Relaxed crystal structures

CsPt4Te2 (Cmmm), relaxed in r2SCAN:
{"group": "Cmmm", "cell": {"a": 4.212, "b": 19.628, "c": 4.191}, "sites": [["Cs", "2a", 0, 0, 0], ["Te", "4j", 0, 0.379, 0.5], ["Pt", "4j", 0, 0.2033, 0.5], ["Pt", "4i", 0, 0.3018, 0]]}

CsPt5SnTe2 (P4/mmm), relaxed in r2SCAN:
{"group": "P4/mmm", "cell": {"a": 4.221, "c": 11.71}, "sites": [["Cs", "1b", 0, 0, 0.5], ["Sn", "1a", 0, 0, 0], ["Pt", "1c", 0.5, 0.5, 0], ["Pt", "4i", 0, 0.5, 0.158], ["Te", "2h", 0.5, 0.5, 0.2986]]}

CsPt4SiTe2 (P4/mmm), relaxed in r2SCAN:
{"group": "P4/mmm", "cell": {"a": 4.099, "c": 11.198}, "sites": [["Cs", "1b", 0, 0, 0.5], ["Si", "1a", 0, 0, 0], ["Pt", "4i", 0, 0.5, 0.1251], ["Te", "2h", 0.5, 0.5, 0.2816]]}

CsPt5SnTe2 (Cmmm), relaxed in r2SCAN:
{"group": "Cmmm", "cell": {"a": 5.642, "b": 6.809, "c": 11.201}, "sites": [["Cs", "2a", 0, 0, 0], ["Pt", "2c", 0.5, 0, 0.5], ["Pt", "8m", 0.25, 0.25, 0.3454], ["Sn", "2d", 0, 0, 0.5], ["Te", "4l", 0, 0.5, 0.2114]]}

CsPt5SnTe2 (Cmmm), relaxed in PBEsol:
{"group": "Cmmm", "cell": {"a": 5.622, "b": 6.688, "c": 11.001}, "sites": [["Cs", "2a", 0, 0, 0], ["Pt", "2c", 0.5, 0, 0.5], ["Pt", "8m", 0.25, 0.25, 0.3415], ["Sn", "2d", 0, 0, 0.5], ["Te", "4l", 0, 0.5, 0.2045]]}

CsPt5SbTe2 (Cmmm), relaxed in r2SCAN:
{"group": "Cmmm", "cell": {"a": 5.591, "b": 6.851, "c": 11.345}, "sites": [["Cs", "2a", 0, 0, 0], ["Pt", "2c", 0.5, 0, 0.5], ["Pt", "8m", 0.25, 0.25, 0.3442], ["Sb", "2d", 0, 0, 0.5], ["Te", "4l", 0, 0.5, 0.2108]]}

CsPt5InTe2 (P4/mmm), relaxed in r2SCAN:
{"group": "P4/mmm", "cell": {"a": 4.16, "c": 11.998}, "sites": [["Cs", "1a", 0, 0, 0], ["Pt", "1d", 0.5, 0.5, 0.5], ["Pt", "4i", 0, 0.5, 0.3396], ["In", "1b", 0, 0, 0.5], ["Te", "2h", 0.5, 0.5, 0.2031]]}

CsPt5PbTe2 (Cmmm), relaxed in r2SCAN:
{"group": "Cmmm", "cell": {"a": 5.676, "b": 7.026, "c": 11.015}, "sites": [["Cs", "2a", 0, 0, 0], ["Pt", "2c", 0.5, 0, 0.5], ["Pt", "8m", 0.25, 0.25, 0.3381], ["Pb", "2d", 0, 0, 0.5], ["Te", "4l", 0, 0.5, 0.2121]]}

CsPt5SnTe2 (Cmcm), relaxed in r2SCAN:
{"group": "Cmcm", "cell": {"a": 4.349, "b": 13.954, "c": 13.7}, "sites": [["Cs", "4c", 0, 0.3588, 0.25], ["Pt", "8f", 0, 0.0939, 0.1469], ["Pt", "8f", 0, 0.3019, 0.5591], ["Pt", "4b", 0, 0.5, 0], ["Te", "8f", 0, 0.1147, 0.5426], ["Sn", "4c", 0, 0.6323, 0.25]]}

CsPt5SnTe2 (Pmma), relaxed in r2SCAN:
{"group": "Pmma", "cell": {"a": 8.742, "b": 10.939, "c": 4.45}, "sites": [["Cs", "2e", 0.25, 0, -0.0035], ["Sn", "2f", 0.25, 0.5, 0.0886], ["Pt", "4k", 0.25, 0.3432, 0.5983], ["Pt", "2d", 0, 0.5, 0.5], ["Pt", "4g", 0, 0.342, 0], ["Te", "4h", 0, 0.208, 0.5]]}
